Relaxed structures from a DFT study of H2O adsorbed on fluorinated anatase TiO2(001), with 4.7 terminal F per nm²

They can include metastable forms and reference structures, such as a clean host or a free molecule. Learned potentials proposed many of the starting structures, and made any amorphous part.

A slab (F12H2O67Ti36), relaxed in r2SCAN+rVV10 with the first 57 atoms held:
117
Lattice="11.3252 0 0 0 11.3252 0 0 0 27" pbc="T T F"
F 3.768 4.335 5.008
F 7.544 4.325 5
F 11.319 4.337 5.009
F 3.769 6.906 5.009
F 7.546 6.896 5.016
F 11.319 6.907 5.008
O 3.77 1.609 5.82
O 7.545 1.607 5.821
O 11.318 1.609 5.819
O 3.769 9.633 5.819
O 7.543 9.63 5.817
O 11.322 9.633 5.818
Ti 3.769 3.296 6.407
Ti 7.545 3.295 6.405
Ti 11.319 3.296 6.407
Ti 3.769 7.946 6.407
Ti 7.545 7.944 6.408
Ti 11.32 7.946 6.406
Ti 3.769 11.283 6.59
Ti 7.544 11.28 6.59
Ti 11.319 11.283 6.589
O 1.882 3.5 6.858
O 5.658 3.503 6.857
O 9.432 3.503 6.857
O 1.882 7.74 6.858
O 5.657 7.74 6.858
O 9.433 7.743 6.859
O 1.882 11.284 6.949
O 5.657 11.283 6.949
O 9.432 11.28 6.949
O 3.77 3.715 8.383
O 7.545 3.715 8.383
O 11.32 3.714 8.383
O 3.77 7.529 8.384
O 7.545 7.529 8.384
O 11.32 7.528 8.384
O 3.769 11.283 8.504
O 7.545 11.282 8.504
O 11.319 11.285 8.504
Ti 1.884 3.74 8.813
Ti 5.659 3.74 8.813
Ti 9.433 3.74 8.813
Ti 1.882 7.504 8.814
Ti 5.657 7.505 8.814
Ti 9.433 7.505 8.814
Ti 1.882 11.285 8.899
Ti 5.657 11.286 8.899
Ti 9.432 11.286 8.899
O 1.883 5.622 9.229
O 5.657 5.622 9.229
O 9.433 5.622 9.229
O 1.882 1.847 9.27
O 5.657 1.847 9.27
O 9.431 1.847 9.27
O 1.881 9.396 9.271
O 5.657 9.396 9.271
O 9.433 9.396 9.272
O 1.885 3.738 10.807
O 5.667 3.741 10.799
O 9.422 3.736 10.808
O 1.875 7.507 10.845
O 5.661 7.5 10.847
O 9.436 7.509 10.847
O 1.932 11.292 10.849
O 5.661 11.289 10.863
O 9.38 11.287 10.851
Ti 1.882 1.871 11.195
Ti 5.661 1.866 11.196
Ti 9.429 1.871 11.197
Ti 1.849 5.63 11.271
Ti 5.666 5.616 11.264
Ti 9.459 5.631 11.275
Ti 1.904 9.38 11.268
Ti 5.656 9.363 11.276
Ti 9.41 9.38 11.28
O 11.318 1.816 11.588
O 3.773 1.899 11.591
O 7.542 1.881 11.598
O 11.317 5.542 11.646
O 3.771 5.586 11.688
O 7.548 5.59 11.694
O 3.789 9.432 11.696
O 7.53 9.424 11.724
O 11.316 9.518 11.661
O 1.884 1.829 13.154
O 9.43 1.811 13.158
O 5.656 1.88 13.155
O 5.661 5.384 13.212
O 9.434 5.449 13.235
O 1.877 5.473 13.222
O 1.91 9.512 13.21
O 5.64 9.487 13.29
O 9.414 9.519 13.266
Ti 11.319 1.778 13.487
Ti 3.768 1.881 13.489
Ti 7.545 1.85 13.501
F 11.234 7.568 13.481
Ti 3.764 5.223 13.636
Ti 11.323 9.565 13.605
Ti 7.554 5.194 13.658
Ti 11.32 5.328 13.731
Ti 3.778 9.811 13.694
Ti 7.534 9.795 13.712
O 0.007 0.011 14.086
O 11.318 3.556 14.071
O 3.787 0.181 14.197
O 7.511 0.17 14.237
O 3.743 3.537 14.255
O 7.569 3.508 14.264
F 7.519 6.268 15.039
F 3.793 6.378 14.959
F 7.565 8.855 15.188
F 3.515 8.975 15.245
F 0.105 5.966 15.411
O 0.541 8.872 15.545
H 0.405 7.903 15.566
H 1.484 9.008 15.742

A slab (F12H2O67Ti36), relaxed in r2SCAN+rVV10 with the first 57 atoms held:
117
Lattice="11.3252 0 0 0 11.3252 0 0 0 27" pbc="T T F"
F 3.768 4.335 5.008
F 7.544 4.325 5
F 11.319 4.337 5.009
F 3.769 6.906 5.009
F 7.546 6.896 5.016
F 11.319 6.907 5.008
O 3.77 1.609 5.82
O 7.545 1.607 5.821
O 11.318 1.609 5.819
O 3.769 9.633 5.819
O 7.543 9.63 5.817
O 11.322 9.633 5.818
Ti 3.769 3.296 6.407
Ti 7.545 3.295 6.405
Ti 11.319 3.296 6.407
Ti 3.769 7.946 6.407
Ti 7.545 7.944 6.408
Ti 11.32 7.946 6.406
Ti 3.769 11.283 6.59
Ti 7.544 11.28 6.59
Ti 11.319 11.283 6.589
O 1.882 3.5 6.858
O 5.658 3.503 6.857
O 9.432 3.503 6.857
O 1.882 7.74 6.858
O 5.657 7.74 6.858
O 9.433 7.743 6.859
O 1.882 11.284 6.949
O 5.657 11.283 6.949
O 9.432 11.28 6.949
O 3.77 3.715 8.383
O 7.545 3.715 8.383
O 11.32 3.714 8.383
O 3.77 7.529 8.384
O 7.545 7.529 8.384
O 11.32 7.528 8.384
O 3.769 11.283 8.504
O 7.545 11.282 8.504
O 11.319 11.285 8.504
Ti 1.884 3.74 8.813
Ti 5.659 3.74 8.813
Ti 9.433 3.74 8.813
Ti 1.882 7.504 8.814
Ti 5.657 7.505 8.814
Ti 9.433 7.505 8.814
Ti 1.882 11.285 8.899
Ti 5.657 11.286 8.899
Ti 9.432 11.286 8.899
O 1.883 5.622 9.229
O 5.657 5.622 9.229
O 9.433 5.622 9.229
O 1.882 1.847 9.27
O 5.657 1.847 9.27
O 9.431 1.847 9.27
O 1.881 9.396 9.271
O 5.657 9.396 9.271
O 9.433 9.396 9.272
O 1.889 3.737 10.807
O 5.662 3.741 10.801
O 9.423 3.736 10.809
O 1.871 7.506 10.846
O 5.66 7.5 10.847
O 9.44 7.507 10.847
O 1.933 11.29 10.85
O 9.378 11.288 10.849
O 5.659 11.289 10.86
Ti 1.883 1.87 11.195
Ti 5.659 1.866 11.196
Ti 9.429 1.87 11.197
Ti 1.854 5.628 11.274
Ti 5.661 5.618 11.267
Ti 9.459 5.63 11.277
Ti 1.905 9.377 11.27
Ti 5.656 9.366 11.274
Ti 9.408 9.379 11.273
O 11.319 1.816 11.588
O 3.773 1.888 11.593
O 7.542 1.881 11.598
O 11.319 5.538 11.652
O 3.771 5.587 11.692
O 7.548 5.588 11.697
O 3.784 9.424 11.697
O 7.531 9.42 11.711
O 11.317 9.526 11.653
O 1.883 1.832 13.154
O 9.432 1.814 13.157
O 5.656 1.867 13.156
O 5.659 5.391 13.218
O 1.881 5.468 13.227
O 9.435 5.459 13.238
O 1.906 9.503 13.23
O 5.649 9.525 13.268
O 9.412 9.522 13.253
Ti 11.32 1.782 13.486
Ti 3.768 1.865 13.493
Ti 7.545 1.85 13.501
F 11.266 7.577 13.475
Ti 11.315 9.574 13.59
Ti 3.765 5.209 13.65
Ti 7.553 5.197 13.661
Ti 11.322 5.331 13.73
Ti 3.775 9.809 13.694
Ti 7.533 9.803 13.702
O 0.01 0.017 14.096
O 11.318 3.559 14.076
O 3.771 0.18 14.224
O 7.525 0.174 14.242
O 3.747 3.523 14.259
O 7.567 3.509 14.261
F 3.786 6.308 15.016
F 7.522 6.258 15.052
F 7.556 8.847 15.167
F 3.67 8.908 15.203
F 0.084 5.98 15.412
H 0.265 7.898 15.588
O 0.222 8.876 15.573
H 0.894 9.224 16.168

A slab (F12H2O67Ti36), relaxed in r2SCAN+rVV10 with the first 57 atoms held:
117
Lattice="11.3252 0 0 0 11.3252 0 0 0 27" pbc="T T F"
F 3.768 4.335 5.008
F 7.544 4.325 5
F 11.319 4.337 5.009
F 3.769 6.906 5.009
F 7.546 6.896 5.016
F 11.319 6.907 5.008
O 3.77 1.609 5.82
O 7.545 1.607 5.821
O 11.318 1.609 5.819
O 3.769 9.633 5.819
O 7.543 9.63 5.817
O 11.322 9.633 5.818
Ti 3.769 3.296 6.407
Ti 7.545 3.295 6.405
Ti 11.319 3.296 6.407
Ti 3.769 7.946 6.407
Ti 7.545 7.944 6.408
Ti 11.32 7.946 6.406
Ti 3.769 11.283 6.59
Ti 7.544 11.28 6.59
Ti 11.319 11.283 6.589
O 1.882 3.5 6.858
O 5.658 3.503 6.857
O 9.432 3.503 6.857
O 1.882 7.74 6.858
O 5.657 7.74 6.858
O 9.433 7.743 6.859
O 1.882 11.284 6.949
O 5.657 11.283 6.949
O 9.432 11.28 6.949
O 3.77 3.715 8.383
O 7.545 3.715 8.383
O 11.32 3.714 8.383
O 3.77 7.529 8.384
O 7.545 7.529 8.384
O 11.32 7.528 8.384
O 3.769 11.283 8.504
O 7.545 11.282 8.504
O 11.319 11.285 8.504
Ti 1.884 3.74 8.813
Ti 5.659 3.74 8.813
Ti 9.433 3.74 8.813
Ti 1.882 7.504 8.814
Ti 5.657 7.505 8.814
Ti 9.433 7.505 8.814
Ti 1.882 11.285 8.899
Ti 5.657 11.286 8.899
Ti 9.432 11.286 8.899
O 1.883 5.622 9.229
O 5.657 5.622 9.229
O 9.433 5.622 9.229
O 1.882 1.847 9.27
O 5.657 1.847 9.27
O 9.431 1.847 9.27
O 1.881 9.396 9.271
O 5.657 9.396 9.271
O 9.433 9.396 9.272
O 1.893 3.736 10.809
O 5.649 3.741 10.799
O 9.431 3.737 10.807
O 1.879 7.509 10.847
O 5.654 7.5 10.847
O 9.44 7.507 10.846
O 9.383 11.292 10.849
O 1.936 11.286 10.85
O 5.654 11.288 10.863
Ti 1.886 1.871 11.197
Ti 5.654 1.866 11.196
Ti 9.433 1.871 11.196
Ti 1.856 5.63 11.276
Ti 5.65 5.616 11.264
Ti 9.466 5.63 11.271
Ti 1.905 9.38 11.28
Ti 5.659 9.363 11.275
Ti 9.411 9.38 11.268
O 11.322 1.815 11.588
O 3.772 1.881 11.598
O 7.542 1.899 11.591
O 11.323 5.541 11.647
O 3.767 5.59 11.694
O 7.544 5.585 11.688
O 3.785 9.423 11.724
O 7.525 9.432 11.696
O 11.323 9.517 11.66
O 1.884 1.809 13.158
O 9.431 1.829 13.154
O 5.659 1.879 13.155
O 1.881 5.449 13.236
O 5.654 5.384 13.213
O 9.438 5.472 13.222
O 9.405 9.51 13.211
O 1.9 9.519 13.265
O 5.674 9.487 13.29
Ti 3.769 1.849 13.501
Ti 11.321 1.776 13.487
Ti 7.546 1.88 13.489
F 0.081 7.568 13.482
Ti 7.551 5.222 13.637
Ti 11.316 9.563 13.604
Ti 3.762 5.194 13.659
Ti 11.32 5.326 13.731
Ti 3.78 9.795 13.712
Ti 7.536 9.81 13.693
O 11.307 0.01 14.087
O 11.322 3.554 14.072
O 3.803 0.17 14.237
O 7.528 0.181 14.198
O 3.746 3.507 14.263
O 7.572 3.536 14.256
F 3.796 6.265 15.041
F 7.522 6.374 14.962
F 3.749 8.853 15.186
F 7.791 8.97 15.244
F 11.21 5.965 15.41
O 10.776 8.871 15.548
H 10.905 7.902 15.565
H 9.837 9.014 15.754

A slab (F12H2O67Ti36), relaxed in r2SCAN+rVV10 with the first 57 atoms held:
117
Lattice="11.3252 0 0 0 11.3252 0 0 0 27" pbc="T T F"
F 3.768 4.335 5.008
F 7.544 4.325 5
F 11.319 4.337 5.009
F 3.769 6.906 5.009
F 7.546 6.896 5.016
F 11.319 6.907 5.008
O 3.77 1.609 5.82
O 7.545 1.607 5.821
O 11.318 1.609 5.819
O 3.769 9.633 5.819
O 7.543 9.63 5.817
O 11.322 9.633 5.818
Ti 3.769 3.296 6.407
Ti 7.545 3.295 6.405
Ti 11.319 3.296 6.407
Ti 3.769 7.946 6.407
Ti 7.545 7.944 6.408
Ti 11.32 7.946 6.406
Ti 3.769 11.283 6.59
Ti 7.544 11.28 6.59
Ti 11.319 11.283 6.589
O 1.882 3.5 6.858
O 5.658 3.503 6.857
O 9.432 3.503 6.857
O 1.882 7.74 6.858
O 5.657 7.74 6.858
O 9.433 7.743 6.859
O 1.882 11.284 6.949
O 5.657 11.283 6.949
O 9.432 11.28 6.949
O 3.77 3.715 8.383
O 7.545 3.715 8.383
O 11.32 3.714 8.383
O 3.77 7.529 8.384
O 7.545 7.529 8.384
O 11.32 7.528 8.384
O 3.769 11.283 8.504
O 7.545 11.282 8.504
O 11.319 11.285 8.504
Ti 1.884 3.74 8.813
Ti 5.659 3.74 8.813
Ti 9.433 3.74 8.813
Ti 1.882 7.504 8.814
Ti 5.657 7.505 8.814
Ti 9.433 7.505 8.814
Ti 1.882 11.285 8.899
Ti 5.657 11.286 8.899
Ti 9.432 11.286 8.899
O 1.883 5.622 9.229
O 5.657 5.622 9.229
O 9.433 5.622 9.229
O 1.882 1.847 9.27
O 5.657 1.847 9.27
O 9.431 1.847 9.27
O 1.881 9.396 9.271
O 5.657 9.396 9.271
O 9.433 9.396 9.272
O 1.885 3.744 10.803
O 5.656 3.744 10.804
O 9.431 3.741 10.803
O 1.878 7.501 10.849
O 5.662 7.502 10.849
O 9.432 7.5 10.848
O 1.877 11.288 10.857
O 5.661 11.288 10.855
O 9.433 11.285 10.859
Ti 1.882 1.867 11.197
Ti 5.656 1.868 11.197
Ti 9.431 1.863 11.197
Ti 1.882 5.626 11.266
Ti 5.659 5.627 11.266
Ti 9.431 5.622 11.264
Ti 1.882 9.373 11.285
Ti 5.656 9.375 11.287
Ti 9.432 9.368 11.286
O 3.769 1.862 11.589
O 7.545 1.866 11.592
O 11.318 1.872 11.591
O 3.77 5.601 11.697
O 7.545 5.596 11.693
O 11.319 5.595 11.693
O 3.769 9.406 11.704
O 7.55 9.409 11.723
O 11.316 9.41 11.72
O 1.883 1.886 13.146
O 5.655 1.881 13.146
O 9.432 1.852 13.151
O 1.881 5.401 13.219
O 5.66 5.404 13.221
O 9.431 5.393 13.214
O 1.886 9.596 13.237
O 5.653 9.611 13.231
O 9.434 9.555 13.261
Ti 3.769 1.866 13.501
Ti 7.544 1.852 13.503
Ti 11.319 1.859 13.501
Ti 3.77 5.2 13.672
Ti 7.545 5.188 13.673
Ti 11.319 5.192 13.669
Ti 3.771 9.835 13.687
Ti 7.553 9.818 13.7
Ti 11.318 9.822 13.697
O 0.029 0.19 14.229
O 7.509 0.188 14.239
O 3.766 0.206 14.252
O 3.771 3.52 14.276
O 7.546 3.508 14.272
O 11.316 3.514 14.273
F 7.57 6.23 15.072
F 3.767 6.264 15.053
F 11.299 6.256 15.053
F 0.094 8.815 15.134
F 3.778 8.838 15.117
F 7.41 8.784 15.109
O 9.418 10.407 16.373
H 10.106 9.748 16.514
H 8.614 9.959 16.653
